Relaxed structures: amorphous SiO2/HfO2 with an oxide layer of 75% Ba and 25% Al

Each slab has the added oxide between SiO2 below and HfO2 above. Learned potentials melted, quenched and relaxed it. DFT then relaxed only its middle, for up to 12 steps.

A slab (Al2Ba6Hf24O105Si24), relaxed in r2SCAN:
161
Lattice="10.5 0 0 0 10.5 0 0 0 30" pbc="T T F"
O 8.34 2.939 5.426
O 9.342 5.638 5.665
O 2.795 9.296 5.856
O 4.373 0.968 6.014
O 0.444 3.66 6.024
O 0.24 7.899 5.989
Si 9.357 4.074 6.112
O 2.63 5.498 6.13
O 7.881 7.636 6.386
O 5.598 9.187 6.436
Si 9.432 7.019 6.533
O 2.979 3.093 6.63
O 5.832 3.13 6.554
Si 4.148 9.952 6.561
O 5.072 6.774 6.723
Si 1.552 8.604 6.729
Si 7.42 2.819 6.834
Si 1.805 4.212 6.755
Si 4.413 2.364 6.862
Si 6.339 7.835 7
Si 3.541 6.37 7.178
O 8.438 3.956 7.51
O 2.469 7.542 7.593
O 0.802 9.751 7.592
O 7.462 1.465 7.767
O 9.897 6.681 8.073
O 1.189 4.68 8.212
O 3.784 10.035 8.154
O 4.423 2.023 8.45
O 3.766 5.393 8.453
O 6.7 7.83 8.578
Si 0.62 0.262 8.831
O 9.77 1.144 8.818
O 1.883 1.278 8.832
Si 3.447 0.871 9.015
Si 0.252 5.694 9.073
Si 8.202 1.289 9.222
O 7.929 2.685 9.959
O 1.077 6.723 9.969
O 9.814 4.895 10.14
Si 4.205 5.532 10.051
O 5.763 5.904 10.075
Si 6.591 7.303 10.118
O 0.753 9.89 10.164
O 7.96 0.084 10.294
O 3.742 0.587 10.533
O 8.057 6.845 10.629
O 3.443 6.761 10.796
O 3.933 4.143 10.878
O 5.919 8.409 11.076
Ba 1.185 2.975 11.306
Si 8.837 5.602 11.311
Si 1.921 6.847 11.344
Si 7.52 2.899 11.52
O 5.947 2.623 11.668
Si 0.828 9.685 11.762
Si 8.334 0.136 11.927
O 7.87 4.426 11.862
Si 3.512 0.609 12.122
O 1.487 8.245 12.05
Si 4.649 3.435 12.248
O 8.366 1.73 12.294
O 1.674 5.6 12.318
O 9.824 10.024 12.262
O 1.909 0.269 12.369
O 9.689 6.205 12.515
O 3.575 2.173 12.582
Si 5.809 8.988 12.633
O 4.566 10.112 12.749
O 7.211 9.876 12.762
O 0.058 3.78 13.111
Si 0.343 5.326 13.352
O 4.903 4.293 13.514
O 5.6 7.962 13.772
O 0.627 5.925 14.757
Ba 6.636 6.144 15.334
Ba 3.954 3.43 15.882
O 8.843 7.427 15.879
O 8.681 4.556 15.998
O 3.376 5.689 16.233
Ba 3.497 8.218 16.23
O 9.213 1.552 16.328
Hf 10.001 6.013 16.469
Ba 8.059 9.73 16.474
Hf 8.069 2.923 16.989
O 6.03 8.068 17.05
O 6.103 4.211 17.087
O 6.539 1.481 17.193
O 1.234 7.175 17.243
O 0.86 4.569 17.483
Al 2.293 5.662 17.638
Ba 0.703 1.361 18.173
O 2.149 9.534 18.436
O 4.221 2.52 18.626
O 9.243 3.195 18.628
O 9.471 6.18 18.62
O 3.878 7.113 18.599
O 9.849 9.577 18.647
O 3.322 4.758 18.825
Hf 5.375 4.487 18.904
O 4.885 9.887 18.858
Hf 5.723 1.218 19.023
Hf 5.69 7.967 18.965
Hf 0.811 8.127 19.013
Al 0.18 4.658 19.208
O 6.574 6.043 19.481
O 1.326 6.095 19.604
O 6.628 3.132 19.731
O 7.559 0.795 19.792
O 1.238 3.414 19.935
O 7.465 8.394 19.909
Hf 3.26 9.858 20.244
O 2.189 1.008 20.276
Hf 8.424 6.511 20.277
Hf 8.826 9.843 20.345
Hf 8.477 2.67 20.405
Hf 3.038 2.825 20.35
Hf 3.17 6.409 20.391
O 2.064 8.229 20.622
O 9.436 4.634 20.738
O 9.789 1.14 20.834
O 9.833 8.005 20.793
O 4.659 1.106 20.861
O 4.399 4.612 20.904
O 4.609 8.031 20.858
O 3.33 2.846 22.488
O 8.581 2.845 22.478
O 3.331 6.345 22.489
O 8.582 6.345 22.478
O 3.33 9.847 22.489
O 8.581 9.847 22.479
O 0.608 2.843 22.679
O 5.856 2.841 22.684
O 0.609 6.343 22.677
O 5.856 6.34 22.682
O 0.607 9.841 22.68
O 5.856 9.841 22.684
Hf 4.742 1.092 22.976
Hf 9.995 1.092 22.964
Hf 4.742 4.591 22.975
Hf 9.995 4.592 22.963
Hf 4.744 8.091 22.974
Hf 9.995 8.091 22.963
Hf 2.078 2.841 24.071
Hf 7.332 2.84 24.065
Hf 2.077 6.341 24.071
Hf 7.331 6.34 24.064
Hf 2.078 9.84 24.071
Hf 7.332 9.84 24.066
O 3.372 1.095 24.448
O 8.625 1.094 24.436
O 3.372 4.591 24.447
O 8.624 4.593 24.434
O 3.372 8.094 24.445
O 8.624 8.093 24.433
O 0.931 1.091 24.491
O 6.185 1.09 24.497
O 0.93 4.593 24.493
O 6.184 4.591 24.496
O 0.93 8.09 24.493
O 6.184 8.09 24.496

A slab (Al2Ba6Hf24O105Si24), relaxed in r2SCAN:
161
Lattice="10.5 0 0 0 10.5 0 0 0 29" pbc="T T F"
O 6.88 1.986 5.101
O 9.453 3.037 5.091
O 0.9 5.006 5.195
O 8.8 5.603 5.316
O 7.811 8.13 5.337
O 8.746 0.333 5.474
O 3.539 5.602 5.493
O 6.226 5.941 5.595
Si 8.409 1.913 5.677
Si 9.922 4.499 5.711
O 1.839 7.519 5.705
O 4.389 0.881 5.754
O 4.967 3.49 5.8
Si 7.684 6.596 5.938
Si 5.539 1.998 6.024
Si 2.026 5.938 5.958
O 10.185 8.838 6.024
O 2.057 10.131 6.006
Si 4.941 5.082 6.111
Si 8.664 9.329 6.085
Si 1.22 8.806 6.448
Si 3.386 0.126 6.795
O 8.416 2.32 7.248
O 10.035 4.465 7.34
O 3.985 9.291 7.481
O 5.978 1.661 7.57
O 1.813 5.718 7.559
O 7.998 6.759 7.552
O 8.048 9.364 7.605
O 4.933 5.23 7.714
O 3.024 1.074 8.039
O 1.68 3.224 8.137
O 1.264 8.725 8.069
Si 0.859 4.606 8.254
O 5.887 7.891 8.264
Si 7.259 2.281 8.364
Si 7.469 8.053 8.404
Si 4.512 8.521 8.782
Si 2.705 2.327 8.963
O 6.686 3.697 8.971
Si 5.194 4.333 9.033
O 3.587 7.272 9.241
O 4.084 3.143 9.302
O 7.693 1.238 9.469
O 0.331 4.944 9.732
Si 1.149 8.902 9.695
O 7.912 8.134 9.957
O 0.338 10.259 10.045
O 4.83 9.456 10.076
O 0.57 7.5 10.242
O 2.024 1.843 10.344
O 4.985 5.3 10.339
Si 3.784 6.366 10.587
O 2.42 9.206 10.691
Si 0.818 6.013 10.843
O 9.82 1.928 10.885
Si 0.691 1.079 10.971
Si 8.279 1.347 10.98
O 2.413 5.639 10.965
Si 3.883 9.041 11.34
Si 7.986 8.724 11.491
O 8.367 10.3 11.499
O 7.349 2.326 11.791
O 4.078 7.45 11.77
Ba 4.734 2.252 12.218
O 0.134 5.857 12.276
O 9.089 7.921 12.344
O 6.601 8.526 12.291
O 1.095 0.879 12.513
O 4.184 9.875 12.66
Si 9.726 6.783 13.331
Al 5.81 9.578 13.405
O 6.377 0.661 13.804
O 2.661 2.672 13.818
Si 1.286 1.795 13.908
O 5.363 4.014 13.961
Ba 8.023 3.058 14.081
O 8.674 5.814 14.08
O 0.023 2.705 14.266
O 0.176 7.488 14.427
Ba 2.678 7.94 14.613
O 2.879 5.487 14.965
Ba 6.316 6.32 14.983
O 5.644 8.955 15.046
O 1.464 0.609 15.052
Hf 3.877 3.843 15.251
O 4.34 1.645 15.668
Hf 5.907 0.536 15.779
Ba 0.483 4.867 15.841
O 7.311 1.747 16.294
Ba 9.672 9.369 16.335
Hf 2.647 1.008 16.64
O 2.423 3.054 16.734
O 5.099 4.687 16.714
O 3.357 9.567 16.651
O 3.625 7.268 17.556
Al 4.81 8.686 17.559
O 0.775 7.54 17.698
O 6.164 7.481 17.686
O 5.744 10.249 17.652
O 1.187 0.066 17.837
O 9.082 0.608 17.986
O 8.247 3.918 18.056
O 0.472 3.853 18.178
Hf 7.729 2.086 18.313
Hf 4.77 5.75 18.338
Hf 2.198 8.813 18.296
O 3.496 1.476 18.596
Hf 2.284 3.239 18.789
O 8.867 8.493 18.762
O 3.367 4.754 19.18
O 3.927 9.147 19.201
Hf 7.208 7.552 19.429
Hf 10.349 0.602 19.504
Hf 10.327 7.31 19.531
Hf 4.987 0.367 19.554
Hf 9.616 4.203 19.577
O 8.735 6.073 19.595
O 6.27 1.894 19.709
O 9.076 2.215 19.871
O 6.1 5.879 19.853
O 1.174 2.033 20.007
O 0.753 5.604 20.038
O 0.913 9.141 19.958
O 6.393 9.273 20.063
O 10.18 0.424 21.649
O 10.179 3.92 21.644
O 10.178 7.423 21.645
O 4.931 0.427 21.652
O 4.93 3.924 21.653
O 4.93 7.425 21.652
O 2.211 0.423 21.843
O 7.46 0.429 21.847
O 2.21 3.926 21.84
O 7.459 3.927 21.846
O 2.209 7.424 21.844
O 7.459 7.428 21.852
Hf 1.095 2.174 22.125
Hf 6.345 2.177 22.136
Hf 1.097 5.673 22.127
Hf 6.347 5.677 22.137
Hf 1.097 9.174 22.128
Hf 6.348 9.178 22.135
Hf 3.683 0.424 23.235
Hf 8.934 0.426 23.235
Hf 3.681 3.924 23.235
Hf 8.935 3.924 23.233
Hf 3.683 7.423 23.236
Hf 8.937 7.425 23.236
O 4.98 2.174 23.612
O 10.232 2.175 23.605
O 4.981 5.676 23.611
O 10.233 5.672 23.601
O 4.981 9.174 23.608
O 10.233 9.169 23.604
O 2.538 2.177 23.651
O 7.789 2.178 23.66
O 2.538 5.674 23.657
O 7.791 5.675 23.662
O 2.538 9.175 23.658
O 7.791 9.181 23.662

A slab (Al2Ba6Hf24O105Si24), relaxed in r2SCAN:
161
Lattice="10.5 0 0 0 10.5 0 0 0 30" pbc="T T F"
O 8.882 0.385 5.336
O 0.942 1.291 5.43
O 6.196 0.616 5.649
O 3.593 0.827 5.563
O 0.524 9.231 5.559
O 0.556 6.672 5.79
Si 10.387 0.167 5.916
O 7.774 2.646 6.129
O 2.601 3.229 6.072
Si 7.65 1.052 6.182
Si 2.325 1.642 6.172
O 9.667 4.363 6.287
O 2.803 8.039 6.295
Si 1.197 8.036 6.411
Si 4.857 0.524 6.547
O 5.389 7.23 6.478
O 7.023 5.058 6.552
Si 8.195 3.984 6.908
O 4.294 5.002 6.883
Si 0.125 5.529 6.857
Si 5.708 5.776 7.14
Si 4.173 8.086 7.156
O 4.696 9.592 7.248
Si 2.924 4.26 7.287
O 10.269 0.291 7.527
O 1.544 5.079 7.517
O 7.701 0.554 7.734
O 2.305 1.253 7.775
O 4.858 1.587 7.805
O 9.619 6.216 7.951
O 0.794 8.129 8.009
O 8.791 8.791 8.431
Si 8.999 10.402 8.437
O 8.339 3.732 8.505
O 3.883 7.493 8.649
Si 3.509 1.893 8.682
O 3.242 3.494 8.692
O 5.988 5.991 8.727
Si 9.894 7.629 8.687
Si 5.043 6.921 9.678
O 9.187 0.276 9.998
Si 8.468 3.911 10.095
O 5.924 8.183 10.209
O 3.631 1.564 10.25
O 10.062 4.098 10.272
O 10.147 7.436 10.272
O 6.557 0.218 10.683
O 7.991 2.429 10.705
O 7.617 4.932 10.922
Si 8.042 0.856 10.966
O 4.485 6.163 10.996
O 2.095 8.274 11.088
O 1.59 3.014 11.295
Si 5.855 9.368 11.289
O 1.329 5.691 11.369
Si 0.837 7.266 11.398
Si 2.64 1.842 11.525
Si 0.564 4.246 11.515
O 1.953 0.394 11.722
O 4.318 9.67 11.74
Si 2.684 9.461 12.021
O 6.89 8.93 12.518
O 8.281 0.637 12.57
Ba 6.313 3.041 12.639
Si 4.702 6.114 12.628
O 3.512 2.335 12.812
Ba 8.384 6.573 12.756
O 0.22 7.571 12.82
O 10.265 4.161 12.912
O 6.101 5.532 13.115
O 3.671 4.92 13.209
O 4.476 7.496 13.39
O 2.5 9.221 13.589
Si 7.354 10.172 13.565
O 5.919 0.313 13.895
Si 3.368 3.5 13.987
O 7.874 3.697 14.49
Al 9.611 3.652 14.485
Ba 1.836 6.523 14.598
Hf 4.362 9.414 14.572
O 2.033 3.681 14.814
O 8.196 9.728 14.845
O 4.561 3.109 15.044
O 3.382 0.48 15.286
O 10.259 2.335 15.505
O 10.165 4.923 15.629
Ba 5.969 5.593 15.644
Ba 0.798 10.184 15.57
O 8.042 7.141 15.755
O 3.63 7.978 15.827
Al 3.928 1.828 16.2
O 0.33 7.758 16.165
O 5.651 9.448 16.268
Ba 7.43 2.465 16.747
Hf 0.942 3.508 16.728
Hf 7.579 8.931 16.711
Hf 9.63 6.465 16.88
O 2.696 2.571 17.316
O 1.528 5.332 17.43
O 5.086 1.624 17.478
O 8.315 0.209 17.618
Hf 4.295 8.456 17.607
O 7.915 5.048 17.793
O 2.671 9.696 17.771
O 6.26 7.628 17.866
O 8.923 8.087 18.04
O 3.98 6.443 18.106
O 10.187 3.174 18.321
O 5.483 4.136 18.308
Hf 4.157 2.68 18.899
Hf 6.04 5.925 18.895
O 10.225 6.037 19.128
Hf 2.274 6.055 19.099
Hf 8.976 4.405 19.402
Hf 8.909 0.709 19.472
O 0.127 10.118 19.549
O 3.799 8.352 19.713
Hf 2.218 9.742 19.652
O 7.936 2.563 19.835
O 3.153 4.366 19.786
O 1.3 7.837 19.791
Hf 9.78 8.053 19.773
O 3.439 0.963 19.852
O 7.695 6.065 20.049
O 7.96 9.602 20.072
O 5.311 2.706 20.857
O 5.335 6.179 20.873
O 5.364 9.725 21.228
O 8.773 0.955 21.618
O 8.822 4.371 21.553
O 8.869 7.818 21.59
Hf 4.343 0.953 21.733
Hf 4.184 4.428 21.692
O 2.941 6.201 21.688
Hf 4.36 7.987 21.677
O 2.872 9.691 21.72
O 3.013 2.705 21.832
Hf 7.268 2.686 21.983
Hf 7.267 6.19 21.982
Hf 7.268 9.687 21.986
O 6.378 0.937 22.608
O 0.353 2.677 22.639
O 6.379 4.437 22.601
O 0.352 6.183 22.642
O 6.377 7.937 22.609
O 0.352 9.681 22.65
Hf 9.791 4.436 23.342
Hf 9.79 0.935 23.355
Hf 9.79 7.935 23.351
O 3.43 0.933 23.528
O 3.432 4.437 23.527
O 3.434 7.935 23.539
Hf 2.104 2.682 23.575
Hf 2.105 6.184 23.577
Hf 2.105 9.681 23.581
O 8.576 2.685 23.702
O 8.574 6.179 23.698
O 8.573 9.681 23.708
O 1.064 0.935 24.424
O 1.065 4.43 24.415
O 1.063 7.93 24.422

A slab (Al2Ba6Hf24O105Si24), relaxed in r2SCAN:
161
Lattice="10.5 0 0 0 10.5 0 0 0 29" pbc="T T F"
O 8.595 2.858 5.015
O 0.786 3.398 5.191
O 10.207 0.818 5.279
O 5.875 2.416 5.336
O 2.65 5.409 5.353
O 3.262 2.797 5.489
Si 10.053 2.413 5.617
O 3.583 8.041 5.563
O 1.741 9.798 5.555
O 4.184 0.282 5.775
Si 7.246 3.088 5.916
Si 2.167 3.931 5.894
Si 4.482 1.883 6.02
O 9.866 8.601 5.973
O 5.073 6.066 6.127
Si 0.245 10.005 6.089
O 7.181 4.684 6.198
Si 3.532 6.531 6.167
O 7.477 7.368 6.165
Si 3.209 9.513 6.151
Si 6.567 6.095 6.702
Si 8.673 8.107 6.997
O 10.048 2.59 7.227
O 7.49 2.323 7.325
O 2.063 4.099 7.529
O 4.572 2.184 7.609
O 2.935 6.519 7.688
O 0.291 10.341 7.679
O 3.147 9.309 7.753
O 8.343 9.506 7.792
Si 8.811 2.454 8.247
O 6.499 6.269 8.322
O 8.938 7.068 8.266
Si 2.335 5.307 8.599
Si 9.527 10.202 8.689
O 5.416 10.437 8.66
Si 4.77 1.414 9.002
Si 3.995 9.699 9.039
O 8.964 1.109 9.146
Si 7.635 6.907 9.323
O 8.934 3.557 9.373
O 0.983 5.728 9.371
O 3.323 0.674 9.493
O 3.42 4.76 9.682
O 7.148 8.395 9.796
O 4.045 8.423 9.99
O 10.073 9.541 10.069
O 5.271 2.331 10.211
Ba 1.207 2.103 10.382
O 7.758 6.102 10.721
Si 1.017 6.199 10.934
O 1.893 7.55 11.045
Si 3.42 4.949 11.313
Si 6.828 9.021 11.26
O 5.609 10.074 11.305
Si 3.441 7.842 11.379
Si 9.722 9.973 11.65
O 1.819 4.951 11.664
O 4.062 6.371 11.725
O 10.164 6.43 11.683
Ba 8.174 3.213 11.826
O 8.107 9.838 11.795
O 10.206 0.975 11.92
Si 4.88 2.317 11.857
O 4.02 3.69 12.043
O 3.791 1.11 12.139
O 6.308 7.765 12.154
Si 7.301 6.46 12.329
O 3.594 8.943 12.544
Si 4.604 10.25 12.59
O 6.148 2.194 12.74
O 10.381 8.9 12.669
O 6.883 5.101 12.981
Si 10.062 7.338 13.103
O 8.445 7.185 13.261
O 5.383 10.303 13.957
O 0.338 6.754 14.313
O 3.616 1.837 15.08
Al 5.247 1.118 15.18
Ba 8.766 5.455 15.689
Ba 9.851 0.673 15.783
O 6.227 2.383 15.845
Ba 4.368 8.116 15.84
Ba 4.492 4.276 15.885
O 8.894 2.857 16.163
O 6.279 6.383 16.263
O 1.822 10.239 16.441
O 4.742 10.453 16.445
Al 3.184 0.827 16.459
Hf 7.404 2.626 17.513
O 8.257 0.686 17.759
O 3.072 1.819 17.888
O 7.887 4.699 17.928
O 2.663 7.936 18.024
O 2.629 4.703 18.057
O 5.311 4.701 18.146
O 7.877 8.202 18.071
O 0.414 1.169 18.234
O 0.136 4.676 18.213
O 0.138 8.029 18.162
O 5.357 8.229 18.193
Hf 6.571 6.363 18.288
O 5.878 1.282 18.432
Hf 1.401 9.676 18.37
Hf 1.476 2.997 18.647
Hf 6.693 9.893 18.569
Hf 1.427 6.351 18.658
O 8.226 2.742 19.47
O 2.952 10.026 19.538
Hf 9.154 4.606 19.639
Hf 9.366 1.071 19.662
Hf 4.27 1.353 19.658
Hf 4.086 4.655 19.719
Hf 9.185 8.098 19.664
Hf 4.01 8.164 19.695
O 8.089 6.355 19.815
O 2.829 6.406 20.048
O 8.103 9.918 20.004
O 2.808 2.972 20.068
O 5.353 6.445 20.091
O 0.152 9.835 20.076
O 0.115 2.909 20.174
O 5.301 3.011 20.243
O 0.093 6.4 20.174
O 5.364 9.905 20.159
O 4.207 1.169 21.819
O 9.457 1.175 21.813
O 4.203 4.673 21.816
O 9.452 4.675 21.814
O 4.206 8.173 21.819
O 9.455 8.166 21.816
O 1.483 1.168 22.015
O 6.735 1.169 22.006
O 1.481 4.669 22.019
O 6.73 4.669 22.007
O 1.483 8.163 22.017
O 6.732 8.17 22.007
Hf 0.368 2.918 22.3
Hf 5.617 2.918 22.297
Hf 0.366 6.416 22.306
Hf 5.616 6.419 22.296
Hf 0.37 9.916 22.3
Hf 5.616 9.92 22.301
Hf 2.954 1.167 23.404
Hf 8.204 1.169 23.396
Hf 2.955 4.667 23.405
Hf 8.201 4.668 23.398
Hf 2.954 8.165 23.406
Hf 8.201 8.168 23.398
O 1.805 2.917 23.831
O 4.247 2.918 23.77
O 7.054 2.919 23.824
O 9.495 2.921 23.769
O 1.807 6.416 23.837
O 4.25 6.419 23.773
O 7.054 6.419 23.822
O 9.496 6.418 23.778
O 1.805 9.915 23.829
O 4.247 9.921 23.776
O 7.055 9.919 23.824
O 9.496 9.922 23.767

A slab (Al2Ba6Hf24O105Si24), relaxed in r2SCAN:
161
Lattice="10.5 0 0 0 10.5 0 0 0 29" pbc="T T F"
O 8.186 3.61 5.136
O 2.804 2.815 5.155
O 5.684 2.677 5.302
O 4.209 0.537 5.366
O 9.304 6.249 5.393
O 7.726 0.898 5.52
O 0.268 4.088 5.476
O 0.856 7.983 5.577
Si 4.201 2.12 5.728
Si 7.235 2.443 5.811
Si 9.264 4.665 5.809
O 8.827 8.846 5.819
O 6.186 9.282 5.798
O 3.549 8.567 5.886
Si 1.425 3.113 6.046
Si 9.853 7.605 6.129
Si 4.667 9.713 6.186
Si 7.643 9.903 6.212
O 0.707 1.694 6.44
Si 2.077 8.446 6.561
O 1.689 9.894 7.165
O 4.124 2.274 7.333
O 7.365 2.613 7.433
O 1.978 3.761 7.432
O 8.797 4.752 7.364
Si 0.971 0.713 7.723
O 2.145 7.383 7.794
O 10.065 7.369 7.755
O 4.688 10.034 7.775
O 7.71 10.076 7.822
Si 2.926 2.761 8.3
Si 7.881 3.848 8.351
O 10.11 0.345 8.486
O 6.545 4.822 8.499
O 1.993 1.491 8.73
Si 0.854 7.152 8.758
O 5.274 7.349 8.816
Si 8.642 0.03 9.051
Si 4.848 8.94 9.155
O 0.527 5.676 9.3
O 3.612 3.565 9.471
Si 6.079 6.039 9.465
O 8.82 3.902 9.68
O 0.919 8.355 9.834
O 7.997 1.265 9.931
O 3.462 9.032 10.032
O 8.643 9.283 10.099
Si 10.093 4.793 10.296
O 7.353 6.563 10.281
O 5.997 9.343 10.285
O 5.263 5.241 10.623
Si 3.828 4.562 10.696
O 2.803 5.81 10.774
Si 2.028 8.95 10.855
O 0.567 3.72 10.953
Si 7.402 9.16 11.132
O 9.513 5.866 11.392
O 1.689 10.418 11.46
Si 8.267 1.355 11.578
O 9.873 1.211 11.686
Si 8.011 6.374 11.787
O 3.526 3.608 11.979
O 1.952 7.898 12.102
O 7.437 10.48 12.127
Al 1.721 3.674 12.207
O 7.705 7.977 12.215
Si 2.613 6.407 12.299
Si 0.71 0.761 12.514
O 7.58 2.458 12.491
Ba 5.143 1.732 12.838
O 1.492 2.131 13.005
O 1.665 5.263 13.038
O 7.499 5.518 13.012
O 3.896 6.655 13.166
O 0.217 10.375 13.74
Ba 9.019 3.868 14.633
Ba 5.873 6.819 14.562
O 2.542 10.362 15.064
Ba 1.895 7.305 15.204
Ba 8.245 10.22 15.252
O 4.734 1.381 15.387
Ba 2.565 3.582 15.409
Al 0.797 0.042 15.479
O 4.88 9.136 15.636
O 10.319 1.55 15.744
O 0.289 5.228 15.733
O 4.562 5.162 15.789
O 10.434 8.999 15.847
Si 3.978 10.484 15.779
O 1.136 0.086 17.438
O 3.795 0.082 17.435
O 6.341 3.478 17.422
O 6.318 7.037 17.356
O 6.346 0.053 17.494
O 9.077 3.564 17.453
O 9.045 0.005 17.628
O 3.804 3.397 17.637
O 1.127 3.45 17.553
O 9.094 7.043 17.566
O 1.106 7.1 17.578
O 3.782 7.133 17.558
Hf 5.061 5.237 17.692
Hf 10.442 5.305 17.721
Hf 10.379 1.815 17.839
Hf 5.182 8.7 17.835
Hf 5.23 1.827 17.885
Hf 10.373 8.754 17.91
Hf 7.76 3.577 19.034
Hf 7.74 6.976 19.047
Hf 7.706 0.025 19.117
Hf 2.467 0.054 19.101
Hf 2.456 3.513 19.133
Hf 2.494 7.042 19.102
O 1.376 5.279 19.241
O 6.606 5.277 19.187
O 6.614 1.813 19.339
O 6.619 8.734 19.265
O 1.372 8.843 19.342
O 1.348 1.74 19.362
O 3.93 1.688 19.515
O 9.124 1.819 19.498
O 3.88 5.287 19.471
O 9.128 5.256 19.498
O 3.926 8.863 19.488
O 9.113 8.779 19.555
O 2.75 0.038 21.198
O 8.001 0.032 21.199
O 2.747 3.527 21.195
O 7.997 3.535 21.198
O 2.752 7.033 21.194
O 8 7.031 21.199
O 0.027 0.031 21.396
O 5.28 0.032 21.389
O 0.025 3.533 21.394
O 5.275 3.53 21.392
O 0.028 7.031 21.388
O 5.278 7.033 21.395
Hf 4.161 1.78 21.682
Hf 9.413 1.781 21.682
Hf 4.165 5.281 21.678
Hf 9.411 5.282 21.682
Hf 4.165 8.783 21.68
Hf 9.414 8.781 21.683
Hf 1.499 0.031 22.784
Hf 6.749 0.031 22.782
Hf 1.499 3.53 22.781
Hf 6.746 3.53 22.782
Hf 1.5 7.03 22.777
Hf 6.75 7.031 22.785
O 2.794 5.28 23.148
O 2.794 8.783 23.149
O 0.351 1.782 23.209
O 2.792 1.783 23.158
O 5.599 1.781 23.208
O 8.041 1.784 23.153
O 0.352 5.284 23.207
O 5.601 5.281 23.207
O 8.043 5.283 23.157
O 0.353 8.779 23.208
O 5.602 8.785 23.21
O 8.044 8.781 23.155

A slab (Al2Ba6Hf24O105Si24), relaxed in r2SCAN:
161
Lattice="10.5 0 0 0 10.5 0 0 0 29" pbc="T T F"
O 7.322 1.73 5.108
O 6.641 9.567 5.188
O 9.236 10.458 5.216
O 0.609 8.67 5.333
O 7.77 4.581 5.426
O 7.495 7.1 5.374
O 1.306 0.767 5.576
O 10.034 6.24 5.639
Si 7.697 0.242 5.66
O 2.22 6.694 5.833
O 4.83 7.526 5.775
Si 6.352 8.117 5.92
Si 0.179 10.134 5.871
O 3.028 2.708 6.047
Si 7.357 3.101 6.014
Si 8.454 5.959 6.016
O 4.219 4.967 6.136
Si 0.727 7.261 6.133
Si 3.73 6.478 6.4
O 5.844 3.1 6.632
Si 1.938 1.7 6.748
Si 4.263 3.494 6.803
O 8.655 2.882 6.943
O 7.672 0.173 7.294
O 0.671 2.4 7.549
O 6.643 8.289 7.502
O 0.143 10.117 7.501
O 8.443 6.073 7.649
O 0.541 7.594 7.734
O 2.887 0.908 7.835
O 3.634 6.554 7.997
Si 9.725 2.888 8.13
Si 7.491 9.409 8.303
O 3.903 3.24 8.395
Si 0.024 8.908 8.582
O 10.012 4.357 8.765
O 8.917 8.71 8.768
Si 3.72 1.74 8.937
O 5.057 0.875 8.995
Si 8.971 5.535 9.152
O 9.076 2.003 9.336
Si 3.677 6.665 9.58
O 7.087 10.047 9.699
O 7.577 5.235 9.956
O 3.938 8.228 9.964
O 0.635 9.249 10.048
O 4.903 5.73 10.102
Si 6.008 0.572 10.241
O 2.251 6.192 10.181
O 10.067 6.174 10.291
O 3.226 2.018 10.437
O 6.764 7.646 10.507
O 6.696 1.956 10.704
Si 6.398 6.143 10.667
O 1.227 3.84 10.75
Si 8.409 2.046 10.857
Si 0.982 5.459 10.881
O 0.95 1.18 11.147
Si 1.941 2.479 11.339
Si 4.112 9.034 11.355
Si 1.14 10.069 11.432
O 5.192 10.275 11.399
O 8.709 0.715 11.706
O 8.805 3.322 11.707
Ba 8.579 8.773 11.666
O 2.712 9.753 11.656
O 6.147 5.847 12.32
O 1.042 5.812 12.49
O 4.539 7.983 12.501
Ba 5.077 2.983 12.666
O 0.345 9.627 12.738
O 2.386 2.642 12.838
O 3.657 5.403 12.952
Si 4.873 6.516 13.13
Ba 10.037 2.156 13.463
Si 2.18 5.715 13.679
O 2.499 7.133 14.377
O 6.584 3.85 14.546
O 5.628 1.062 14.655
O 5.156 6.779 14.696
O 1.705 4.692 14.846
Ba 0.693 8.821 15.28
O 8.437 1.514 15.427
O 3.784 9.11 15.736
Hf 5.601 9.864 15.682
Hf 6.585 2.485 15.809
Al 3.795 7.335 15.805
Ba 7.447 5.989 15.896
O 7.233 8.882 16.113
Hf 1.278 5.032 16.809
O 10.131 6.069 16.758
O 2.483 6.717 16.839
O 0.456 0.447 16.888
Ba 2.946 1.383 16.976
O 5.115 3.223 17.016
Hf 9.386 1.714 17.121
O 8.029 3.429 17.109
O 5.474 0.469 17.273
O 0.339 3.261 17.292
O 9.8 8.626 17.334
O 4.85 7.088 17.407
Al 8.055 8.953 17.776
O 8.481 0.237 18.12
O 2.696 3.67 18.181
O 7.848 7.114 18.188
Hf 9.991 6.992 18.686
Hf 2.85 7.094 18.82
Hf 0.169 10.076 18.838
Hf 4.715 3.654 18.887
O 6.362 5.036 18.937
O 1.203 5.706 18.869
O 1.333 8.466 18.877
Hf 7.94 3.801 19.047
O 6.633 9.086 18.976
Hf 5.932 7.15 19.07
Hf 5.956 0.476 19.216
O 1.404 1.299 19.187
O 6.673 2.289 19.304
O 9.463 2.345 19.337
Hf 0.972 3.166 19.276
O 4.216 1.714 19.507
O 9.213 5.255 19.595
O 3.978 5.536 19.576
O 4.107 8.495 19.557
O 9.305 8.774 19.66
O 0.092 0.068 21.192
O 5.341 0.069 21.181
O 0.09 3.566 21.188
O 5.339 3.571 21.181
O 0.092 7.072 21.187
O 5.34 7.068 21.179
O 2.813 0.072 21.374
O 8.066 0.069 21.381
O 2.809 3.569 21.373
O 8.064 3.571 21.381
O 2.814 7.07 21.381
O 8.062 7.072 21.376
Hf 3.929 1.821 21.66
Hf 9.181 1.82 21.673
Hf 3.927 5.319 21.663
Hf 9.177 5.322 21.666
Hf 3.93 8.821 21.661
Hf 9.182 8.82 21.672
Hf 1.348 0.069 22.772
Hf 6.593 0.068 22.767
Hf 1.343 3.568 22.771
Hf 6.59 3.569 22.767
Hf 1.343 7.069 22.771
Hf 6.59 7.069 22.766
O 0.049 1.821 23.149
O 5.297 1.822 23.134
O 0.045 5.324 23.139
O 5.293 5.32 23.138
O 0.051 8.819 23.146
O 5.298 8.82 23.135
O 2.493 1.82 23.19
O 7.738 1.819 23.194
O 2.488 5.316 23.191
O 7.736 5.322 23.19
O 2.494 8.823 23.19
O 7.739 8.817 23.194
